Relaxed surfaces of P2O3 (P21)

Miller indices refer to the conventional cell with roughly a = 4.9 Å, b = 6.8 Å, c = 28.3 Å, beta = 94.3°. A slab's termination, or an adsorbate's site, needn't be the most stable one. Unless it was free, the lattice is the bulk crystal's, which may come from another functional.

A (001) slab (42 O and 28 P atoms), relaxed in r2SCAN+rVV10 with the first 48 atoms held:
70
Lattice="4.8959 0 0 0 6.8248 0 0 0 38.9651" pbc="T T F"
P 1.457 1.087 11.784
O 2.689 2.126 12.039
O 0.235 2.14 12.065
O 1.442 4.752 12.396
P 3.901 2.144 13.05
O 1.452 0.334 13.258
O 3.89 3.66 13.511
P 1.446 5.621 13.557
O 3.894 1.124 14.069
O 0.225 5.507 14.563
O 2.664 5.503 14.566
P 3.894 4.548 14.802
O 1.445 2.85 15.003
O 3.895 3.958 16.134
P 1.446 2.171 16.301
O 0.226 1.214 16.527
O 2.666 1.214 16.526
P 3.894 1.289 17.619
O 1.446 3.076 17.592
P 1.445 4.698 17.834
O 3.893 6.482 17.862
O 0.226 4.632 18.943
O 2.665 4.632 18.943
P 3.893 5.587 19.149
O 1.445 0.549 19.239
P 1.445 1.217 20.546
O 3.893 6.241 20.463
O 0.215 2.171 20.742
O 2.675 2.171 20.742
O 1.445 0.323 21.837
P 3.893 2.106 21.855
O 3.893 3.736 22.091
P 1.445 5.519 22.073
O 0.227 5.583 23.186
O 2.663 5.583 23.186
P 3.893 4.63 23.383
O 1.445 2.829 23.466
O 3.893 3.961 24.689
P 1.445 2.175 24.78
O 0.216 1.219 24.986
O 2.673 1.22 24.986
P 3.893 1.285 26.095
O 1.445 3.07 26.067
P 1.445 4.701 26.31
O 3.892 6.489 26.336
O 0.217 4.626 27.402
O 2.672 4.626 27.402
P 3.893 5.583 27.628
P 1.835 2.267 6.827
P 3.293 3.979 6.846
P 1.826 5.685 6.836
P 3.295 0.561 6.861
P 0.846 2.284 8.85
P 4.289 0.557 8.89
P 4.27 3.98 8.883
P 0.858 5.668 8.874
O 1.445 0.552 27.798
O 3.893 6.262 28.926
P 1.443 1.139 29.131
O 0.214 2.097 29.369
O 2.672 2.097 29.371
O 1.445 4.539 29.863
O 1.441 0.248 30.419
P 3.892 2.198 30.379
O 3.892 3.731 30.702
P 1.444 5.559 30.884
O 3.892 1.315 31.527
O 0.227 5.539 31.887
O 2.665 5.544 31.882
P 3.891 4.504 32.161

A (001) slab (42 O and 28 P atoms), relaxed in r2SCAN+rVV10:
70
Lattice="4.8959 0 0 0 6.8248 0 0 0 41.6403" pbc="T T F"
P 3.533 4.34 7.132
O 1.082 3.127 7.182
O 2.347 5.186 7.856
O 4.718 5.187 7.858
P 1.084 4.222 8.173
O 3.531 2.958 8.316
P 3.534 2.247 9.627
O 1.085 3.956 9.647
O 2.311 1.298 9.733
O 4.757 1.298 9.732
P 1.086 1.374 10.853
O 3.534 3.129 10.899
P 3.536 4.789 11.094
O 1.087 6.582 11.099
O 2.314 4.733 12.191
O 4.758 4.733 12.19
P 1.088 5.685 12.397
O 3.538 0.653 12.557
O 1.089 6.376 13.689
P 3.54 1.237 13.892
O 2.312 2.194 14.131
O 4.769 2.193 14.131
O 3.544 4.628 14.636
P 1.093 2.31 15.139
O 3.542 0.344 15.178
O 1.089 3.846 15.44
P 3.538 5.656 15.647
O 1.096 1.439 16.298
O 2.31 5.653 16.633
O 4.754 5.647 16.655
P 1.086 4.602 16.914
P 3.299 0.645 19.818
P 1.819 2.332 19.78
P 3.275 4.056 19.788
P 1.819 5.782 19.83
P 0.85 2.369 21.81
P 4.266 4.057 21.822
P 4.29 0.644 21.852
P 0.85 5.744 21.86
P 1.583 1.19 24.726
O 0.359 2.24 25.007
O 2.811 2.234 24.986
O 1.573 4.852 25.342
P 4.027 2.244 25.993
O 1.58 0.434 26.201
O 4.023 3.757 26.462
P 1.576 5.722 26.502
O 4.021 1.216 27.005
O 0.357 5.607 27.51
O 2.796 5.606 27.509
P 4.025 4.649 27.748
O 1.58 2.964 27.951
O 4.027 4.066 29.084
P 1.581 2.273 29.244
O 0.355 1.321 29.449
O 2.807 1.32 29.45
P 4.029 1.377 30.546
O 1.582 3.17 30.542
O 4.031 6.542 30.741
P 1.583 4.786 30.787
O 0.358 4.71 31.907
O 2.808 4.71 31.908
O 1.584 0.543 31.994
P 4.031 5.659 32.014
O 4.034 6.371 33.325
P 1.585 0.809 33.467
O 0.322 1.774 33.784
O 2.847 1.775 33.782
P 4.032 0.927 34.508
O 1.587 6.539 34.458

A (010) slab (84 O and 56 P atoms), relaxed in r2SCAN+rVV10 with the first 59 atoms held:
140
Lattice="4.8959 0 0 2.2269 28.2181 0 0 0 26.7064" pbc="T T F"
P 1.224 7.163 11.121
P 3.439 18.037 11.072
O 5.897 20.323 11.109
O 2.453 3.022 11.205
O 4.892 3.021 11.205
O 2.23 22.78 11.199
O 4.67 22.781 11.199
P 3.451 26.8 11.203
P 3.672 4.13 11.271
O 3.669 9.568 11.325
P 5.898 23.873 11.274
O 2.452 7.401 12.08
O 4.89 7.399 12.076
O 2.207 18.292 12.111
O 4.661 18.319 12.125
P 5.891 19.304 12.13
P 5.899 28.109 12.091
P 1.224 2.815 12.16
P 3.673 8.407 12.194
P 3.078 13.074 12.22
P 3.45 22.555 12.156
O 2.221 26.996 12.156
O 4.681 26.996 12.156
P 4.049 15.106 12.255
O 1.224 1.502 12.814
O 3.451 21.257 12.836
O 1.224 4.102 13.055
O 3.45 23.846 13.062
O 5.902 19.765 13.645
O 3.672 0.127 13.721
O 3.679 8.706 13.731
O 3.672 2.725 13.947
P 1.619 13.078 13.941
P 5.527 15.113 13.946
O 5.897 22.387 13.944
O 1.225 7.895 14.521
P 3.683 10.181 14.485
P 5.898 21.055 14.533
P 3.672 1.419 14.615
O 2.452 5.437 14.611
O 4.893 5.438 14.612
O 2.231 25.197 14.617
O 4.67 25.197 14.617
P 1.224 4.345 14.687
O 3.454 18.65 14.738
P 3.45 24.088 14.683
P 1.224 0.109 15.504
P 1.232 8.915 15.542
O 2.462 9.899 15.538
O 4.916 9.926 15.524
O 2.232 20.819 15.489
O 4.671 20.817 15.492
O 2.442 1.222 15.568
O 4.902 1.222 15.568
P 3.672 5.663 15.569
P 4.045 15.144 15.632
P 3.45 19.811 15.606
P 5.898 25.403 15.572
P 3.074 13.113 15.668
O 5.751 20.728 6.133
O 3.848 1.204 6.317
O 3.762 10.922 6.858
P 1.972 13.369 7.008
P 0.512 3.935 7.134
P 5.099 14.465 7.054
P 4.224 23.323 7.116
O 5.529 24.291 7.293
O 4.107 4.916 7.355
P 5.411 20.75 7.539
O 0.808 8.393 7.61
P 4.352 1.277 7.677
O 0.817 0.473 7.894
O 4.267 19.706 7.937
O 4.885 2.708 8.148
O 1.683 4.58 8.14
O 4.794 22.082 8.122
O 2.367 18.044 8.245
O 3.04 23.815 8.189
P 3.632 10.853 8.304
O 6.878 26.151 8.319
P 6.629 24.719 8.396
P 3.064 5.28 8.514
O 1.827 20.526 8.482
P 4.223 27.87 8.591
P 2.892 19.335 8.657
O 3.266 0.842 8.774
O 3.028 6.716 8.766
P 1.097 9.164 8.789
O 2.469 9.958 8.901
P 2.893 12.959 8.984
P 4.073 14.833 8.959
O 4.939 10.367 9.091
O 3.634 4.388 9.666
O 5.918 24.14 9.651
O 1.152 8.447 10.201
O 3.351 19.442 10.177
O 3.579 28.005 10.174
O 1.17 5.823 10.571
P 5.542 14.998 10.589
O 3.456 25.456 10.62
P 1.485 12.921 10.733
O 5.903 26.77 16.097
O 3.664 7 16.162
O 3.613 4.453 16.602
O 6.102 24.256 16.662
O 1.189 8.548 17.063
O 3.496 28.017 17.109
O 3.293 19.554 17.159
P 1.593 13.086 17.261
P 5.491 15.111 17.267
O 1.183 5.995 17.355
O 5.441 21.357 17.622
P 1.115 7.3 18.028
O 2.087 3.323 18.168
P 3.193 4.64 18.221
P 6.759 24.62 18.225
O 3.555 9.737 18.292
O 3.188 23.404 18.347
O 4.503 25.976 18.318
P 4.22 27.413 18.351
O 3.278 0.08 18.603
O 0.233 1.69 18.643
P 2.961 19.134 18.712
O 4.585 4.028 18.829
O 4.702 7.462 18.854
P 5.367 20.85 18.974
O 5.699 23.744 19.027
O 2.252 7.596 19.058
P 4.423 14.589 19.144
P 0.877 3.061 19.174
P 2.656 13.566 19.152
P 3.561 8.631 19.282
O 4.417 19.579 19.298
O 1.924 20.331 19.418
O 3.104 27.704 19.462
P 4.235 23.433 19.551
P 4.523 0.55 19.663
O 4.641 21.87 19.952
O 1.273 3.038 20.572
O 3.774 24.138 20.726

A (013) slab (84 O and 56 P atoms), relaxed in r2SCAN+rVV10 with the first 52 atoms held:
140
Lattice="4.8959 0 0 2.2269 34.8635 0 0 0 24.7764" pbc="T T F"
O 5.897 34.473 10.261
P 1.224 12.29 10.41
P 3.672 13.875 10.35
P 4.045 25.594 10.358
O 1.224 8.889 10.565
P 5.891 30.911 10.604
O 3.672 10.544 10.763
P 3.672 7.161 10.926
P 1.224 5.579 10.975
O 1.224 4.129 11.202
O 2.207 30.082 11.183
O 4.661 30.112 11.179
O 3.672 2.49 11.289
P 1.224 16.484 11.393
P 3.673 18.122 11.531
P 5.898 33.741 11.52
O 2.454 6.298 11.632
O 4.89 6.298 11.631
P 3.074 23.97 11.579
O 5.902 32.175 11.559
O 1.226 15.06 11.699
O 3.673 13.361 11.841
P 5.503 26.601 11.753
O 2.452 17.241 12.03
O 4.89 17.236 12.028
O 3.672 8.309 12.106
P 3.672 9.879 12.071
P 3.683 20.903 12.344
O 2.232 34.111 12.432
O 4.671 34.111 12.437
O 3.679 19.267 12.6
P 3.671 3.252 12.752
O 2.442 10.28 12.958
O 4.902 10.28 12.958
P 1.596 24.957 12.952
O 3.454 31.914 13.099
P 3.45 33.364 13.12
P 4.049 27.587 13.171
O 2.444 2.324 13.332
O 4.899 2.324 13.333
P 3.672 14.118 13.296
O 4.916 21.307 13.335
O 2.462 21.293 13.361
P 1.224 9.341 13.56
O 1.225 19.074 13.716
O 2.453 13.182 13.893
O 4.892 13.182 13.894
P 6.128 20.499 13.943
P 1.223 2.703 14.24
O 1.223 4.28 14.215
P 3.078 25.922 14.335
O 3.444 34.025 14.54
O 3.672 15.57 6.297
P 5.667 32.761 6.647
P 3.673 16.946 6.818
O 2.32 30.775 6.915
P 5.957 21.855 7.324
O 4.241 33.256 7.253
O 1.569 4.199 7.624
O 6.707 33.468 7.67
O 3.155 6.322 7.764
O 2.439 17.312 7.822
O 4.904 17.31 7.823
P 4.432 23.294 7.773
P 3.673 10.092 7.927
O 1.226 15.042 8.141
P 2.068 29.963 8.114
P 2.281 5.282 8.282
O 2.446 9.142 8.332
O 4.894 9.128 8.336
O 6.201 28.734 8.313
P 1.225 16.465 8.384
P 3.208 33.6 8.403
O 1.106 0.286 8.495
P 2.624 21.937 8.792
O 3.4 29.973 9.02
O 4.862 2.321 9.135
P 5.565 24.586 9.136
O 6.003 31.164 9.132
O 2.424 2.112 9.168
O 1.217 11.108 9.174
P 1.222 9.56 9.273
O 3.452 4.384 9.489
O 1.311 5.958 9.452
O 3.378 32.834 9.639
O 2.455 13.098 9.709
O 4.892 13.103 9.711
P 1.125 1.332 9.778
P 3.588 2.919 9.801
O 1.225 16.967 9.905
O 3.671 15.312 10.1
O 3.671 18.558 10.148
P 1.536 22.995 10.368
P 3.429 29.198 10.472
P 5.619 28.519 14.365
O 3.675 0.182 14.728
O 2.535 6.266 14.722
O 4.985 6.354 14.664
P 1.226 13.679 14.745
O 1.243 15.222 14.691
O 3.713 8.476 14.958
O 1.249 10.122 15.001
O 2.48 17.208 15.338
O 4.905 17.215 15.34
P 1.267 5.572 15.445
O 6.118 21.056 15.433
P 3.751 7.067 15.467
O 1.129 1.994 15.573
P 6.474 26.912 15.592
O 3.685 19.393 15.654
O 3.667 22.677 15.722
O 3.836 3.352 15.755
P 1.244 16.403 15.95
P 4.525 29.552 15.942
P 3.515 33.247 16.033
O 1.14 13.053 16.101
O 3.687 14.481 16.137
P 3.69 17.971 16.132
P 3.696 0.006 16.17
P 1.276 9.528 16.479
P 3.726 11.071 16.456
O 1.354 8.085 16.61
O 6.997 33.747 16.634
P 4.717 2.667 16.715
O 4.554 34.304 16.759
O 3.806 6.69 16.891
P 6.119 20.475 16.898
P 2.717 28.194 16.959
O 4.041 1.196 17.088
P 3.67 22.158 17.097
O 4.91 10.176 17.157
O 2.449 10.344 17.167
O 1.233 19.067 17.206
P 4.433 13.831 17.253
P 6.093 29.646 17.403
O 3.845 12.337 17.499
O 3.689 17.596 17.552
O 2.431 21.284 17.584
O 4.905 21.276 17.581
O 0.557 3.112 17.873

A (013) slab (84 O and 56 P atoms), relaxed in r2SCAN+rVV10 with the first 52 atoms held:
140
Lattice="4.8959 0 0 2.2269 34.8635 0 0 0 24.7764" pbc="T T F"
O 5.897 34.473 10.261
P 1.224 12.29 10.41
P 3.672 13.875 10.35
P 4.045 25.594 10.358
O 1.224 8.889 10.565
P 5.891 30.911 10.604
O 3.672 10.544 10.763
P 3.672 7.161 10.926
P 1.224 5.579 10.975
O 1.224 4.129 11.202
O 2.207 30.082 11.183
O 4.661 30.112 11.179
O 3.672 2.49 11.289
P 1.224 16.484 11.393
P 3.673 18.122 11.531
P 5.898 33.741 11.52
O 2.454 6.298 11.632
O 4.89 6.298 11.631
P 3.074 23.97 11.579
O 5.902 32.175 11.559
O 1.226 15.06 11.699
O 3.673 13.361 11.841
P 5.503 26.601 11.753
O 2.452 17.241 12.03
O 4.89 17.236 12.028
O 3.672 8.309 12.106
P 3.672 9.879 12.071
P 3.683 20.903 12.344
O 2.232 34.111 12.432
O 4.671 34.111 12.437
O 3.679 19.267 12.6
P 3.671 3.252 12.752
O 2.442 10.28 12.958
O 4.902 10.28 12.958
P 1.596 24.957 12.952
O 3.454 31.914 13.099
P 3.45 33.364 13.12
P 4.049 27.587 13.171
O 2.444 2.324 13.332
O 4.899 2.324 13.333
P 3.672 14.118 13.296
O 4.916 21.307 13.335
O 2.462 21.293 13.361
P 1.224 9.341 13.56
O 1.225 19.074 13.716
O 2.453 13.182 13.893
O 4.892 13.182 13.894
P 6.128 20.499 13.943
P 1.223 2.703 14.24
O 1.223 4.28 14.215
P 3.078 25.922 14.335
O 3.444 34.025 14.54
O 3.671 15.565 6.299
P 5.661 32.766 6.635
P 3.672 16.941 6.82
O 2.318 30.765 6.913
O 4.229 33.266 7.23
P 5.955 21.858 7.328
O 1.568 4.198 7.623
O 6.695 33.472 7.668
O 3.154 6.322 7.763
P 3.674 10.047 7.849
O 2.439 17.31 7.823
O 4.902 17.308 7.825
P 4.435 23.3 7.769
O 1.225 15.04 8.142
P 2.067 29.959 8.115
P 2.28 5.281 8.282
O 2.444 9.141 8.335
O 4.896 9.124 8.338
O 6.201 28.73 8.321
P 1.224 16.463 8.385
P 3.203 33.603 8.387
O 1.101 0.289 8.485
P 2.619 21.933 8.795
O 3.401 29.972 9.02
O 4.861 2.323 9.134
P 5.567 24.59 9.136
O 6.003 31.162 9.132
O 2.423 2.111 9.168
O 1.216 11.109 9.177
P 1.222 9.563 9.274
O 3.45 4.384 9.49
O 1.31 5.957 9.452
O 3.381 32.836 9.621
O 2.455 13.1 9.71
O 4.893 13.106 9.712
P 1.122 1.329 9.773
P 3.586 2.918 9.8
O 1.224 16.967 9.905
O 3.671 15.313 10.103
O 3.672 18.558 10.148
P 1.534 22.997 10.37
P 3.428 29.198 10.471
P 5.621 28.518 14.363
O 3.675 0.184 14.729
O 2.538 6.269 14.712
O 4.988 6.35 14.668
P 1.226 13.686 14.738
O 1.247 15.225 14.686
O 3.72 8.474 14.972
O 1.251 10.123 15.003
O 2.481 17.208 15.338
O 4.907 17.215 15.341
P 1.276 5.57 15.44
O 6.118 21.062 15.429
P 3.753 7.061 15.467
O 1.129 1.996 15.574
P 6.473 26.911 15.593
O 3.686 19.39 15.662
O 3.666 22.686 15.715
O 3.836 3.355 15.754
P 1.245 16.407 15.95
P 4.532 29.561 15.938
P 3.514 33.249 16.034
O 1.132 13.064 16.101
O 3.697 14.475 16.125
P 3.691 17.969 16.136
P 3.696 0.008 16.17
P 1.282 9.525 16.479
P 3.734 11.064 16.455
O 1.363 8.083 16.61
O 6.997 33.751 16.635
P 4.715 2.669 16.715
O 4.554 34.306 16.759
O 3.8 6.676 16.89
P 6.118 20.493 16.9
P 2.714 28.197 16.959
O 4.039 1.199 17.088
P 3.669 22.184 17.099
O 4.914 10.17 17.16
O 2.453 10.346 17.168
P 4.462 13.82 17.227
O 1.234 19.083 17.202
P 6.094 29.649 17.4
O 3.862 12.336 17.493
O 3.69 17.582 17.553
O 2.43 21.299 17.58
O 4.903 21.29 17.577
O 0.556 3.116 17.872

A (011) slab (84 O and 56 P atoms), relaxed in r2SCAN+rVV10 with the first 69 atoms held:
140
Lattice="4.8959 0 0 2.2269 29.0317 0 0 0 29.0077" pbc="T T F"
O 2.442 3.302 11.663
O 4.902 3.302 11.663
O 5.897 25.097 11.742
O 2.231 27.986 11.736
O 4.67 27.986 11.736
O 3.673 6.577 11.803
P 4.049 17.622 11.812
P 1.224 2.205 11.862
O 5.902 22.478 12.068
P 3.45 26.924 12.061
O 3.669 12.021 12.21
O 1.226 8.202 12.317
P 3.078 15.639 12.256
P 1.224 9.636 12.577
P 5.898 23.941 12.628
P 5.898 28.411 12.616
O 3.672 0.81 12.943
P 3.673 11.097 13.328
P 3.672 6.723 13.436
O 3.454 21.651 13.392
O 1.224 2.359 13.501
O 2.452 10.093 13.453
O 4.89 10.089 13.45
P 5.527 18.027 13.454
O 2.453 5.63 13.632
O 4.892 5.63 13.632
O 2.232 23.936 13.612
O 4.671 23.934 13.616
O 5.899 27.37 13.788
P 1.619 16.048 13.928
P 3.45 22.984 13.964
O 3.451 28.919 14.331
P 1.224 5.654 14.609
P 1.224 1.314 14.674
O 3.679 11.749 14.751
P 3.683 13.36 15.137
P 4.045 18.454 15.086
P 3.672 2.796 15.23
O 1.224 7.116 15.176
P 5.898 27.518 15.431
O 3.444 23.054 15.528
O 2.454 1.729 15.554
O 4.89 1.729 15.554
O 1.224 4.531 15.554
P 3.074 16.487 15.598
O 2.23 26.438 15.615
O 4.67 26.439 15.615
O 1.225 11.147 15.71
O 5.897 24.028 16.105
O 2.462 13.334 16.227
O 4.916 13.356 16.207
O 3.672 5.986 16.367
O 2.452 8.779 16.375
O 4.893 8.78 16.375
P 1.232 12.378 16.462
P 3.439 21.798 16.607
P 3.45 26.444 16.599
P 1.224 7.735 16.705
O 3.672 3.408 16.758
P 5.503 18.854 16.76
P 1.596 16.877 17.242
O 3.45 27.912 17.175
P 3.672 4.874 17.324
P 3.672 9.224 17.253
P 5.891 23.278 17.337
O 3.672 10.645 17.608
O 2.207 22.29 17.557
O 4.661 22.319 17.564
O 3.451 25.342 17.564
P 4.987 15.448 6.995
P 1.872 14.355 7.322
P 5.902 25.782 8.64
P 4.035 16.506 8.672
P 3.703 12.441 8.837
O 0.855 10.016 8.853
O 2.244 24.764 8.978
O 4.67 24.757 8.985
P 2.91 14.69 9.195
P 5.096 5.669 9.3
O 4.092 6.872 9.416
O 6.035 21.91 9.532
O 3.626 2.074 9.749
P 1.156 11.029 9.838
O 2.542 11.782 9.778
O 5.009 12.26 9.821
O 3.948 4.616 9.994
P 3.454 24.793 9.987
O 1.656 6.419 10.238
P 5.537 17.087 10.193
O 2.958 8.718 10.51
P 3.473 19.771 10.538
O 3.453 26.27 10.534
P 2.946 7.256 10.552
P 3.699 3.197 10.669
P 1.449 15.111 10.89
P 5.955 21.42 10.889
O 3.454 23.688 10.949
O 4.701 20.538 11.275
O 1.139 10.662 11.381
O 2.225 20.429 11.354
O 4.104 0.027 17.805
O 1.2 12.33 18.012
O 2.416 4.901 18.257
O 4.859 4.882 18.374
P 1.224 3.8 18.544
O 3.539 8.22 18.47
O 6.116 24.234 18.616
P 2.563 28.25 18.622
P 4.414 18.824 18.699
O 6.729 26.785 18.729
O 3.603 13.73 18.798
O 2.985 1.925 19.012
O 1.164 9.952 19.036
P 2.661 17.805 18.959
P 3.19 0.503 19.11
P 1.17 11.401 19.306
O 3.967 28.717 19.297
P 6.293 25.474 19.531
O 6.522 28.815 20
O 1.819 7.444 20.145
P 3.108 8.542 20.056
O 2.393 11.885 20.121
O 4.824 11.879 20.092
P 3.612 12.991 20.081
O 3.998 23.337 20.1
O 4.933 25.772 20.129
O 1.378 3.862 20.163
O 4.203 7.412 20.559
O 2.463 25.29 20.584
P 3.93 24.516 20.955
P 0.698 7.455 21.279
O 3.627 13.697 21.369
P 2.168 3.396 21.474
O 2.53 1.992 21.602
O 3.418 4.39 21.58
O 0.672 5.913 21.716
O 0.914 8.419 22.339
O 4.169 24.743 22.361
O 1.006 3.744 22.537
P 4.722 4.883 22.649
